Relaxed structures: I41md NbAs(001) on P42/mnm ZnSb2O6(100)

4 cells of NbAs(001) on 1 of ZnSb2O6(100), with [1-10] along [010]; the film is strained by −4.4% and −4.8% in the plane and +5.2% along its normal. The learned potential PET-MAD placed the film on the substrate, for up to three pairs of terminations. DFT then relaxed up to 6 Å on each side of the interface, with the rest of the substrate held and the rest of the film rigid, and the same atoms of each slab alone.

The interface (16 As, 16 Nb, 48 O, 16 Sb and 8 Zn atoms), relaxed in r2SCAN+rVV10:
104
Lattice="4.6675 0 0 0 9.299 0 0 0 44.8" pbc="T T F"
O 2.943 2.947 7.175
O 2.948 6.352 7.176
O 3.112 0 7.337
Zn 2.572 4.65 8.014
Sb 2.387 1.566 8.324
Sb 2.388 7.731 8.324
O 1.287 0 9.04
O 1.242 3.003 9.118
O 1.242 6.295 9.116
O 3.711 4.65 9.742
O 3.666 1.577 9.789
O 3.665 7.724 9.789
Sb 4.65 3.098 10.623
Sb 4.65 6.203 10.623
Zn 0.031 0.002 10.677
O 0.945 1.612 11.545
O 0.886 4.651 11.495
O 0.945 7.689 11.545
O 3.228 0.001 12.101
O 3.271 3.051 12.057
O 3.272 6.248 12.058
Sb 2.334 1.559 12.975
Zn 2.334 4.65 12.975
Sb 2.334 7.74 12.975
O 1.449 0 13.86
O 1.404 3.04 13.905
O 1.404 6.259 13.905
O 3.737 1.609 14.379
O 3.783 4.65 14.424
O 3.737 7.689 14.379
Zn 0 0 15.309
Sb 0 3.091 15.309
Sb 0 6.208 15.309
O 0.93 1.609 16.239
O 0.885 4.65 16.193
O 0.93 7.689 16.239
O 3.264 3.04 16.712
O 3.264 6.259 16.712
O 3.218 0 16.758
Sb 2.334 1.559 17.643
Zn 2.334 4.65 17.643
Sb 2.334 7.74 17.643
O 1.449 0 18.527
O 1.404 3.04 18.573
O 1.404 6.259 18.573
O 3.737 1.609 19.046
O 3.737 7.689 19.046
O 3.783 4.65 19.092
Zn 0 0 19.976
Sb 0 3.091 19.976
Sb 0 6.208 19.976
O 0.916 1.617 20.935
O 0.88 4.65 20.889
O 0.915 7.683 20.933
O 3.216 0.001 21.39
O 3.266 3.049 21.405
O 3.267 6.249 21.405
Sb 2.353 1.549 22.293
Zn 2.31 4.647 22.332
Sb 2.352 7.75 22.288
O 1.477 9.297 23.184
O 1.459 2.975 23.343
O 1.461 6.322 23.34
O 3.938 4.642 23.63
O 3.749 1.529 23.728
O 3.747 7.766 23.723
Sb 4.64 3.066 24.645
Sb 4.63 6.215 24.625
Zn 0.08 9.294 24.578
O 1.62 4.641 25.471
O 1.036 1.286 25.888
O 1.041 8.062 25.929
Nb 2.008 0.021 27.234
Nb 2.223 4.641 27.228
Nb 4.576 2.238 27.384
Nb 4.545 6.996 27.353
As 2.223 2.351 28.437
As 4.592 4.639 28.371
As 2.215 6.934 28.419
As 4.378 9.253 28.471
Nb 3.359 1.174 30.446
Nb 1.036 3.49 30.422
Nb 3.399 5.823 30.417
Nb 1.04 8.136 30.42
As 1.031 1.162 31.518
As 3.372 3.506 31.513
As 1.061 5.813 31.513
As 3.371 8.136 31.517
Nb 4.542 0.006 33.525
Nb 2.209 2.331 33.525
Nb 4.542 4.656 33.525
Nb 2.209 6.981 33.525
As 2.209 0.006 34.605
As 4.543 2.331 34.605
As 2.209 4.656 34.605
As 4.543 6.98 34.605
Nb 1.04 1.165 36.599
Nb 3.373 3.49 36.599
Nb 1.04 5.814 36.599
Nb 3.373 8.139 36.599
As 3.372 1.165 37.696
As 1.038 3.49 37.696
As 3.372 5.814 37.696
As 1.038 8.139 37.696

The strained slab of I41md NbAs(001) alone (16 As and 16 Nb atoms), relaxed in r2SCAN+rVV10:
32
Lattice="4.6675 0 0 0 9.299 0 0 0 24" pbc="T T F"
Nb 2.259 0.001 6.84
Nb 4.591 2.327 6.84
Nb 2.259 4.651 6.84
Nb 4.591 6.976 6.841
As 4.592 0.002 7.834
As 2.257 2.326 7.834
As 4.592 4.651 7.834
As 2.257 6.976 7.834
Nb 3.425 1.164 9.818
Nb 1.091 3.489 9.818
Nb 3.425 5.814 9.818
Nb 1.091 8.138 9.818
As 1.091 1.164 10.912
As 3.424 3.489 10.911
As 1.091 5.814 10.912
As 3.424 8.138 10.911
Nb 4.591 0.002 12.912
Nb 2.257 2.327 12.912
Nb 4.591 4.652 12.912
Nb 2.257 6.977 12.912
As 2.257 0.002 13.991
As 4.591 2.327 13.991
As 2.257 4.652 13.991
As 4.591 6.976 13.991
Nb 1.088 1.161 15.986
Nb 3.422 3.486 15.986
Nb 1.088 5.81 15.986
Nb 3.422 8.135 15.986
As 3.42 1.161 17.083
As 1.086 3.485 17.083
As 3.42 5.81 17.083
As 1.086 8.135 17.083
